Relaxed structures: P63/mmc Ti(0001) on Fm-3m Li2S(111)

13 cells of Ti(0001) on 7 of Li2S(111), with [2-750] along [2-31]; the film is strained by +0.2% and +0.2% in the plane and −0.1% along its normal. The learned potential PET-MAD placed the film on the substrate, for up to three pairs of terminations. DFT then relaxed up to 6 Å on each side of the interface, with the rest of the substrate held and the rest of the film rigid, and the same atoms of each slab alone.

The interface (Li84S42Ti65), relaxed in r2SCAN+rVV10:
191
Lattice="-2.001 10.3977 0 -8.0042 -6.9318 0 0 0 43.2" pbc="T T F"
Li -6 -3.464 7.159
Li -8.001 0.002 7.159
Li -3.998 0.002 7.159
Li -10.002 3.468 7.159
Li -6 3.468 7.159
Li -1.997 3.468 7.159
Li -3.998 6.934 7.159
S -8.001 -2.309 7.82
S -3.998 -2.309 7.82
S -6 1.157 7.82
S -1.998 1.157 7.82
S -8.001 4.623 7.82
S -3.998 4.623 7.82
S -1.997 8.089 7.82
Li -8 -4.619 8.665
Li -5.999 -1.153 8.665
Li -1.997 -1.153 8.665
Li -8 2.313 8.665
Li -3.998 2.313 8.665
Li -5.999 5.779 8.665
Li -1.997 5.779 8.665
Li -8.003 -2.311 10.276
Li -4.001 -2.311 10.276
Li -6.002 1.155 10.276
Li -2 1.155 10.276
Li -8.003 4.621 10.276
Li -4.001 4.621 10.276
Li -2 8.086 10.276
S -8.003 -4.621 11.104
S -6.002 -1.155 11.104
S -2 -1.155 11.104
S -8.003 2.311 11.104
S -4.001 2.311 11.104
S -6.002 5.777 11.104
S -2 5.777 11.104
Li -6.003 -3.466 11.904
Li -8.004 0 11.904
Li -4.002 0 11.904
Li 0 0 11.904
Li -6.003 3.466 11.904
Li -2.001 3.466 11.904
Li -4.002 6.932 11.904
Li -8.004 -4.621 13.538
Li -6.003 -1.155 13.538
Li -2.001 -1.155 13.538
Li -8.004 2.311 13.538
Li -4.002 2.311 13.538
Li -6.003 5.777 13.538
Li -2.001 5.777 13.538
S -6.003 -3.466 14.355
S -8.004 0 14.355
S -4.002 0 14.355
S 0 0 14.355
S -6.003 3.466 14.355
S -2.001 3.466 14.355
S -4.002 6.932 14.355
Li -8.004 -2.311 15.172
Li -4.002 -2.311 15.172
Li -6.003 1.155 15.172
Li -2.001 1.155 15.172
Li -8.004 4.621 15.172
Li -4.002 4.621 15.172
Li -2.001 8.087 15.172
Li -6.003 -3.466 16.806
Li -8.004 0 16.806
Li -4.002 0 16.806
Li 0 0 16.806
Li -6.003 3.466 16.806
Li -2.001 3.466 16.806
Li -4.002 6.932 16.806
S -8.004 -2.311 17.622
S -4.002 -2.311 17.622
S -6.003 1.155 17.622
S -2.001 1.155 17.622
S -8.004 4.621 17.622
S -4.002 4.621 17.622
S -2.001 8.087 17.622
Li -8.004 -4.621 18.439
Li -6.003 -1.155 18.439
Li -2.001 -1.155 18.439
Li -8.004 2.311 18.439
Li -4.002 2.311 18.439
Li -6.003 5.777 18.439
Li -2.001 5.777 18.439
Li -8.004 -2.311 20.073
Li -4.002 -2.311 20.073
Li -6.003 1.155 20.073
Li -2.001 1.155 20.073
Li -8.004 4.621 20.073
Li -4.002 4.621 20.073
Li -2.001 8.087 20.073
S -7.988 -4.619 20.882
S -6.007 -1.153 20.91
S -2.003 -1.155 20.855
S -7.979 2.321 20.916
S -4.013 2.323 20.922
S -6.006 5.755 20.909
S -1.998 5.762 20.883
Li -5.984 -3.458 21.737
Li -8.02 0.017 21.708
Li -4.008 0.009 21.696
Li -1.982 3.434 21.708
Li -9.996 3.464 21.673
Li -5.995 3.464 21.722
Li -4.001 6.923 21.677
Li -7.957 -4.609 23.335
Li -2.012 -1.135 23.262
Li -1.974 5.726 23.325
Li -6.033 -1.152 23.393
Li -7.982 2.318 23.433
Li -3.97 2.306 23.415
Li -5.993 5.748 23.378
S -8.082 0.042 24.145
S -3.963 0.016 24.124
S -4.021 6.908 24.084
S -2.002 10.379 24.075
S -5.956 -3.471 24.225
S -1.926 3.383 24.164
S -5.945 3.506 24.548
Li -3.941 -2.303 24.634
Li -2.138 8.091 24.571
Li -1.925 1.066 24.823
Li -8.042 4.594 24.814
Li -6.004 1.083 24.937
Li -3.839 4.651 24.857
Li -7.953 -2.26 24.985
Ti -8.626 0.464 26.68
Ti -2.047 9.949 26.744
Ti -3.665 -0.117 26.751
Ti -1.735 3.032 26.768
Ti -5.822 5.343 27.02
Ti -4.26 7.869 26.958
Ti -5.216 -2.434 27.058
Ti -4.343 2.806 27.119
Ti -7.306 2.877 27.074
Ti -7.055 -4.75 27.217
Ti -2.781 5.499 27.362
Ti -6.156 0.205 27.539
Ti -7.994 -2.028 27.647
Ti -1.709 0.741 28.756
Ti -2.576 8.455 29.139
Ti -5.224 -4.114 29.23
Ti -3.514 -1.526 29.252
Ti -5.854 3.678 29.253
Ti -8.884 3.924 29.271
Ti -4.382 6.235 29.287
Ti -4.503 1.18 29.377
Ti -7.688 1.326 29.369
Ti -2.906 3.546 29.358
Ti -8.1 -3.911 29.507
Ti -6.253 -1.475 29.532
Ti -1.348 5.995 29.535
Ti -6.697 -4.705 31.645
Ti -5.004 -2.306 31.645
Ti -7.928 -2.039 31.645
Ti -0.386 -0.173 31.645
Ti -3.311 0.094 31.645
Ti -6.235 0.36 31.645
Ti -9.16 0.627 31.645
Ti -1.617 2.493 31.645
Ti -4.542 2.76 31.645
Ti -7.467 3.027 31.645
Ti -2.849 5.159 31.645
Ti -5.773 5.426 31.645
Ti -4.08 7.826 31.645
Ti -5.158 -3.995 34.002
Ti -8.083 -3.728 34.002
Ti -3.465 -1.595 34.002
Ti -6.39 -1.329 34.002
Ti -1.772 0.804 34.002
Ti -4.697 1.071 34.002
Ti -7.621 1.337 34.002
Ti -3.003 3.47 34.002
Ti -5.928 3.737 34.002
Ti -8.852 4.004 34.002
Ti -1.31 5.87 34.002
Ti -4.235 6.136 34.002
Ti -2.542 8.536 34.002
Ti -6.708 -4.704 36.17
Ti -5.015 -2.304 36.17
Ti -7.939 -2.037 36.17
Ti -0.397 -0.171 36.17
Ti -3.321 0.095 36.17
Ti -6.246 0.362 36.17
Ti -9.171 0.629 36.17
Ti -1.628 2.495 36.17
Ti -4.553 2.762 36.17
Ti -7.477 3.028 36.17
Ti -2.86 5.161 36.17
Ti -5.784 5.428 36.17
Ti -4.091 7.827 36.17

The strained slab of P63/mmc Ti(0001) alone (Ti65), relaxed in r2SCAN+rVV10:
65
Lattice="-2.001 10.3977 0 -8.0042 -6.9318 0 0 0 22.4" pbc="T T F"
Ti -6.738 -4.551 6.701
Ti -5.043 -2.15 6.699
Ti -7.968 -1.884 6.702
Ti -0.425 -0.017 6.7
Ti -3.35 0.249 6.702
Ti -6.274 0.515 6.7
Ti -9.2 0.781 6.7
Ti -1.656 2.648 6.7
Ti -4.584 2.917 6.7
Ti -7.505 3.183 6.701
Ti -2.888 5.316 6.701
Ti -5.813 5.58 6.701
Ti -4.12 7.981 6.701
Ti -5.194 -3.841 8.845
Ti -8.119 -3.575 8.847
Ti -3.501 -1.442 8.846
Ti -6.424 -1.176 8.846
Ti -1.806 0.957 8.846
Ti -4.732 1.225 8.845
Ti -7.656 1.49 8.845
Ti -3.039 3.622 8.844
Ti -5.963 3.89 8.848
Ti -8.887 4.156 8.847
Ti -1.345 6.023 8.847
Ti -4.27 6.289 8.846
Ti -2.576 8.689 8.845
Ti -6.736 -4.562 11.201
Ti -5.042 -2.163 11.201
Ti -7.967 -1.896 11.201
Ti -0.425 -0.03 11.201
Ti -3.349 0.237 11.201
Ti -6.274 0.503 11.201
Ti -9.198 0.77 11.201
Ti -1.656 2.636 11.201
Ti -4.581 2.903 11.201
Ti -7.505 3.169 11.201
Ti -2.887 5.302 11.201
Ti -5.812 5.569 11.201
Ti -4.119 7.968 11.201
Ti -5.197 -3.852 13.558
Ti -8.121 -3.586 13.558
Ti -3.504 -1.453 13.558
Ti -6.428 -1.186 13.558
Ti -1.81 0.947 13.558
Ti -4.735 1.214 13.558
Ti -7.66 1.48 13.558
Ti -3.042 3.613 13.558
Ti -5.966 3.88 13.558
Ti -8.891 4.146 13.558
Ti -1.349 6.012 13.558
Ti -4.273 6.279 13.558
Ti -2.58 8.678 13.558
Ti -6.746 -4.561 15.726
Ti -5.053 -2.161 15.726
Ti -7.978 -1.895 15.726
Ti -0.435 -0.028 15.726
Ti -3.36 0.238 15.726
Ti -6.285 0.505 15.726
Ti -9.209 0.771 15.726
Ti -1.667 2.638 15.726
Ti -4.591 2.904 15.726
Ti -7.516 3.171 15.726
Ti -2.898 5.304 15.726
Ti -5.823 5.57 15.726
Ti -4.13 7.97 15.726
